Relaxed surfaces of ThGeO (Pmmm)

Miller indices refer to the conventional cell with roughly a = 4.0 Å, b = 13.6 Å, c = 4.0 Å. A slab's termination, or an adsorbate's site, needn't be the most stable one. Unless it was free, the lattice is the bulk crystal's, which may come from another functional.

A (130) slab (12 Ge, 12 O and 12 Th atoms), relaxed in RPBE:
36
Lattice="4.0419 0 0 0 18.5578 0 0 0 23.5602" pbc="T T F"
Ge 2.021 2.877 7.807
O 2.021 15.563 7.996
O 0 12.205 8.352
Th 2.021 17.769 8.544
Ge 0 8.791 8.551
Ge 0 1.623 8.69
Ge 2.021 7.33 8.687
Th 0 4.948 8.894
Th 0 14.436 8.932
Th 2.021 11.16 9.226
O 0 16.863 9.366
O 2.021 13.467 9.832
O 2.021 18.174 10.798
Ge 2.021 5.741 11.084
Th 2.021 2.125 11.285
O 0 14.813 11.269
Ge 0 11.405 11.597
Th 0 7.914 11.78
Th 0 17.193 11.78
Ge 0 4.423 11.963
O 0 1.016 12.291
Th 2.021 13.703 12.275
Ge 2.021 10.087 12.477
O 2.021 16.213 12.762
O 2.021 2.361 13.728
O 0 17.524 14.194
Th 2.021 4.668 14.334
Th 0 1.393 14.628
Th 0 10.881 14.666
Ge 2.021 8.499 14.873
Ge 0 14.205 14.87
Ge 0 7.037 15.009
Th 2.021 16.617 15.016
O 0 3.624 15.208
O 2.021 0.266 15.564
Ge 2.021 12.952 15.753

A (130) slab with N added as an adsorbate (24 Ge, 1 N, 24 O and 24 Th atoms), relaxed in RPBE with the first 42 atoms held:
73
Lattice="8.0837 0 0 0 18.5578 0 0 0 23.5602" pbc="T T F"
Ge 2.021 2.877 6.557
Ge 6.063 2.877 6.557
O 2.021 15.563 6.746
O 6.063 15.563 6.746
O 0 12.205 7.102
O 4.042 12.205 7.102
Ge 0 8.791 7.301
Ge 4.042 8.791 7.301
Th 2.021 17.769 7.294
Th 6.063 17.769 7.294
Ge 0 1.623 7.44
Ge 4.042 1.623 7.44
Ge 2.021 7.33 7.437
Ge 6.063 7.33 7.437
Th 0 4.948 7.644
Th 4.042 4.948 7.644
Th 0 14.436 7.682
Th 4.042 14.436 7.682
Th 2.021 11.16 7.976
Th 6.063 11.16 7.976
O 0 16.863 8.116
O 4.042 16.863 8.116
O 2.021 13.467 8.582
O 6.063 13.467 8.582
O 2.021 18.174 9.548
O 6.063 18.174 9.548
Ge 2.021 5.741 9.834
Ge 6.063 5.741 9.834
Th 2.021 2.125 10.035
Th 6.063 2.125 10.035
O 0 14.813 10.019
O 4.042 14.813 10.019
Ge 0 11.405 10.347
Ge 4.042 11.405 10.347
Th 0 7.914 10.53
Th 4.042 7.914 10.53
Th 0 17.193 10.53
Th 4.042 17.193 10.53
Ge 0 4.423 10.713
Ge 4.042 4.423 10.713
Th 2.021 13.703 11.025
Th 6.063 13.703 11.025
O 0 1.048 11.003
O 4.042 1.104 10.965
Ge 2.026 10.089 11.208
Ge 6.058 10.089 11.208
O 2.034 16.153 11.492
O 6.05 16.154 11.492
O 2.016 2.379 12.446
O 6.068 2.379 12.446
O 4.042 17.65 12.787
O 0 17.56 12.911
Th 2.008 4.638 13.105
Th 6.076 4.638 13.105
Th 0 1.321 13.378
Th 4.042 1.398 13.365
Th 0 10.834 13.403
Th 4.042 10.791 13.445
Ge 2.019 8.461 13.624
Ge 6.065 8.461 13.622
Ge 0 14.143 13.63
Ge 4.042 14.063 13.581
Ge 0 7.009 13.724
Ge 4.042 7.009 13.731
Th 2.149 16.61 13.837
Th 5.935 16.61 13.837
O 0 3.622 13.947
O 4.042 3.643 13.955
O 2.048 0.325 14.308
O 6.036 0.324 14.308
Ge 2.006 12.811 14.469
Ge 6.078 12.811 14.469
N 4.042 15.739 14.71

A (021) slab (12 Ge, 12 O and 12 Th atoms), relaxed in RPBE:
36
Lattice="4.0397 0 0 0 16.2131 0 0 0 25.4796" pbc="T T F"
Ge 2.02 10.064 7.889
Ge 2.02 14.729 8.105
O 2.02 6.359 8.413
O 0 2.955 8.702
Th 0 7.524 9.038
Th 0 12.376 9.173
Th 2.02 4.169 9.347
Th 0 0.794 9.6
O 0 5.359 10.072
O 2.02 1.858 10.265
Ge 2.02 9.952 10.316
Ge 2.02 14.674 10.563
Ge 2.02 7.696 11.469
Ge 2.02 12.34 11.536
O 2.02 4.254 11.698
O 0 0.891 12.003
Th 0 5.475 12.48
Th 2.02 2.061 12.74
Th 0 10.167 12.74
Th 0 14.86 13
O 0 3.231 13.477
O 2.02 16.081 13.781
Ge 2.02 7.995 13.944
Ge 2.02 12.639 14.011
Ge 2.02 5.661 14.916
O 2.02 2.263 15.215
Ge 2.02 10.383 15.163
O 0 14.975 15.408
Th 0 3.328 15.88
Th 2.02 16.166 16.132
Th 0 7.959 16.307
Th 0 12.811 16.442
O 0 1.167 16.778
O 2.02 13.975 17.067
Ge 2.02 5.606 17.375
Ge 2.02 10.271 17.591

A (021) slab with N added as an adsorbate (24 Ge, 1 N, 24 O and 24 Th atoms), relaxed in RPBE with the first 48 atoms held:
73
Lattice="8.0794 0 0 0 16.2131 0 0 0 25.4796" pbc="T T F"
Ge 2.02 10.064 6.639
Ge 6.06 10.064 6.639
Ge 2.02 14.729 6.855
Ge 6.06 14.729 6.855
O 2.02 6.359 7.163
O 6.06 6.359 7.163
O 0 2.955 7.452
O 4.04 2.955 7.452
Th 0 7.524 7.788
Th 4.04 7.524 7.788
Th 0 12.376 7.923
Th 4.04 12.376 7.923
Th 2.02 4.169 8.097
Th 6.06 4.169 8.097
Th 0 0.794 8.35
Th 4.04 0.794 8.35
O 0 5.359 8.822
O 4.04 5.359 8.822
O 2.02 1.858 9.015
O 6.06 1.858 9.015
Ge 2.02 9.952 9.066
Ge 6.06 9.952 9.066
Ge 2.02 14.674 9.313
Ge 6.06 14.674 9.313
Ge 2.02 7.696 10.219
Ge 6.06 7.696 10.219
Ge 2.02 12.34 10.286
Ge 6.06 12.34 10.286
O 2.02 4.254 10.448
O 6.06 4.254 10.448
O 0 0.891 10.753
O 4.04 0.891 10.753
Th 0 5.475 11.23
Th 4.04 5.475 11.23
Th 2.02 2.061 11.49
Th 6.06 2.061 11.49
Th 0 10.167 11.49
Th 4.04 10.167 11.49
Th 0 14.86 11.75
Th 4.04 14.86 11.75
O 0 3.231 12.227
O 4.04 3.231 12.227
O 2.02 16.081 12.531
O 6.06 16.081 12.531
Ge 2.02 7.995 12.694
Ge 6.06 7.995 12.694
Ge 2.02 12.639 12.761
Ge 6.06 12.639 12.761
Ge 6.06 5.647 13.666
Ge 2.02 5.691 13.696
Ge 2.02 10.352 13.927
Ge 6.06 10.502 13.949
O 6.06 2.24 13.953
O 2.02 2.254 13.965
O 0.002 14.979 14.154
O 4.038 14.979 14.154
Th 4.044 3.307 14.633
Th 8.075 3.307 14.633
Th 2.02 16.177 14.882
Th 6.06 16.16 14.881
Th 4.147 7.945 15.234
Th 7.972 7.945 15.234
Th 0.025 12.831 15.175
Th 4.014 12.831 15.175
O 4.042 1.149 15.534
O 8.077 1.149 15.534
O 6.06 13.943 15.812
O 2.02 13.99 15.816
Ge 6.06 5.35 16.114
Ge 2.02 5.563 16.16
N 6.06 8.556 16.226
Ge 2.02 10.301 16.365
Ge 6.06 10.49 16.494
